Relaxed surfaces of LuCoAl (Pnma)

Miller indices refer to the conventional cell with roughly a = 6.8 Å, b = 4.3 Å, c = 6.5 Å. A slab's termination, or an adsorbate's site, needn't be the most stable one. Unless it was free, the lattice is the bulk crystal's, which may come from another functional.

A (101) slab (8 Al, 8 Co and 8 Lu atoms), relaxed in RPBE:
24
Lattice="4.4379 0 0 0 9.7951 0 0 0 23.3738" pbc="T T F"
Lu 3.328 0.877 7.706
Al 3.328 7.618 7.769
Lu 1.109 5.426 7.856
Co 1.109 2.603 8.409
Al 3.328 3.618 8.729
Co 1.109 8.124 8.675
Co 3.328 5.963 9.54
Al 1.109 0.617 9.701
Co 3.328 1.64 10.304
Al 1.109 6.641 10.646
Lu 3.328 8.631 10.617
Lu 1.109 3.501 10.855
Lu 3.328 5.591 12.518
Al 3.328 2.451 12.728
Lu 1.109 0.461 12.756
Co 1.109 7.452 13.07
Al 3.328 8.475 13.673
Co 1.109 3.129 13.834
Al 1.109 5.474 14.645
Co 3.328 0.968 14.699
Co 3.328 6.489 14.965
Lu 3.328 3.666 15.518
Al 1.109 1.474 15.605
Lu 1.109 8.215 15.668

A (101) slab with N added as an adsorbate (16 Al, 16 Co, 16 Lu and 1 N atoms), relaxed in RPBE with the first 24 atoms held:
49
Lattice="8.8759 0 0 0 9.7951 0 0 0 23.3738" pbc="T T F"
Lu 3.328 0.877 6.456
Lu 7.766 0.877 6.456
Al 3.328 7.618 6.519
Al 7.766 7.618 6.519
Lu 1.109 5.426 6.606
Lu 5.547 5.426 6.606
Co 1.109 2.603 7.159
Co 5.547 2.603 7.159
Co 1.109 8.124 7.425
Co 5.547 8.124 7.425
Al 3.328 3.618 7.479
Al 7.766 3.618 7.479
Co 3.328 5.963 8.29
Co 7.766 5.963 8.29
Al 1.109 0.617 8.451
Al 5.547 0.617 8.451
Co 3.328 1.64 9.054
Co 7.766 1.64 9.054
Al 1.109 6.641 9.396
Al 5.547 6.641 9.396
Lu 3.328 8.631 9.367
Lu 7.766 8.631 9.367
Lu 1.109 3.501 9.605
Lu 5.547 3.501 9.605
Lu 3.254 5.58 11.333
Lu 7.84 5.58 11.333
Lu 1.109 0.516 11.54
Lu 5.547 0.494 11.492
Al 3.321 2.491 11.498
Al 7.774 2.491 11.498
Co 5.547 7.469 11.821
Co 1.109 7.451 11.87
Co 1.109 3.253 12.439
Al 3.339 8.484 12.41
Al 7.756 8.484 12.41
Co 5.547 3.15 12.531
Co 3.331 0.968 13.436
Co 7.763 0.968 13.436
Al 5.547 5.489 13.362
Co 3.344 6.53 13.731
Co 7.751 6.53 13.731
Al 1.109 5.488 13.758
Al 5.547 1.492 14.331
Al 1.109 1.68 14.345
Lu 3.332 3.689 14.38
Lu 7.763 3.689 14.38
Lu 5.547 8.227 14.423
Lu 1.109 8.384 14.387
N 1.109 3.641 14.556

A (101) slab with N added as an adsorbate (16 Al, 16 Co, 16 Lu and 1 N atoms), relaxed in RPBE with the first 24 atoms held:
49
Lattice="8.8759 0 0 0 9.7951 0 0 0 23.3738" pbc="T T F"
Lu 3.328 0.877 6.456
Lu 7.766 0.877 6.456
Al 3.328 7.618 6.519
Al 7.766 7.618 6.519
Lu 1.109 5.426 6.606
Lu 5.547 5.426 6.606
Co 1.109 2.603 7.159
Co 5.547 2.603 7.159
Co 1.109 8.124 7.425
Co 5.547 8.124 7.425
Al 3.328 3.618 7.479
Al 7.766 3.618 7.479
Co 3.328 5.963 8.29
Co 7.766 5.963 8.29
Al 1.109 0.617 8.451
Al 5.547 0.617 8.451
Co 3.328 1.64 9.054
Co 7.766 1.64 9.054
Al 1.109 6.641 9.396
Al 5.547 6.641 9.396
Lu 3.328 8.631 9.367
Lu 7.766 8.631 9.367
Lu 1.109 3.501 9.605
Lu 5.547 3.501 9.605
Lu 3.328 5.598 11.308
Lu 7.766 5.608 11.29
Lu 1.068 0.503 11.491
Lu 5.589 0.503 11.491
Al 3.328 2.425 11.533
Al 7.766 2.504 11.479
Co 1.092 7.493 11.791
Co 5.565 7.493 11.791
Al 3.328 8.478 12.31
Al 7.766 8.509 12.416
Co 1.108 3.187 12.581
Co 5.549 3.187 12.581
Co 7.766 1.035 13.435
Al 1.139 5.577 13.422
Al 5.518 5.577 13.422
Co 3.328 0.762 13.717
Co 7.766 6.53 13.706
Co 3.328 6.64 13.778
Lu 3.328 3.756 14.238
Lu 7.766 3.789 14.271
N 3.328 8.663 14.313
Al 1.077 1.618 14.367
Al 5.58 1.618 14.367
Lu 1.138 8.409 14.428
Lu 5.519 8.409 14.428

A (101) slab (16 Al, 16 Co and 16 Lu atoms), relaxed in RPBE with the first 24 atoms held:
48
Lattice="8.8759 0 0 0 9.7951 0 0 0 23.3738" pbc="T T F"
Lu 3.328 0.877 6.456
Lu 7.766 0.877 6.456
Al 3.328 7.618 6.519
Al 7.766 7.618 6.519
Lu 1.109 5.426 6.606
Lu 5.547 5.426 6.606
Co 1.109 2.603 7.159
Co 5.547 2.603 7.159
Co 1.109 8.124 7.425
Co 5.547 8.124 7.425
Al 3.328 3.618 7.479
Al 7.766 3.618 7.479
Co 3.328 5.963 8.29
Co 7.766 5.963 8.29
Al 1.109 0.617 8.451
Al 5.547 0.617 8.451
Co 3.328 1.64 9.054
Co 7.766 1.64 9.054
Al 1.109 6.641 9.396
Al 5.547 6.641 9.396
Lu 3.328 8.631 9.367
Lu 7.766 8.631 9.367
Lu 1.109 3.501 9.605
Lu 5.547 3.501 9.605
Lu 3.326 5.595 11.27
Lu 7.769 5.595 11.27
Lu 1.109 0.461 11.509
Lu 5.547 0.463 11.508
Al 3.327 2.454 11.479
Al 7.768 2.454 11.479
Co 1.109 7.452 11.821
Co 5.547 7.452 11.819
Al 3.329 8.48 12.424
Al 7.766 8.48 12.424
Co 1.109 3.134 12.584
Co 5.547 3.131 12.582
Co 3.328 0.973 13.446
Co 7.767 0.973 13.446
Al 1.109 5.476 13.399
Al 5.547 5.476 13.389
Co 3.329 6.496 13.719
Co 7.766 6.496 13.719
Lu 3.329 3.673 14.268
Lu 7.766 3.673 14.268
Al 1.109 1.479 14.351
Al 5.547 1.479 14.357
Lu 1.109 8.219 14.421
Lu 5.547 8.218 14.419
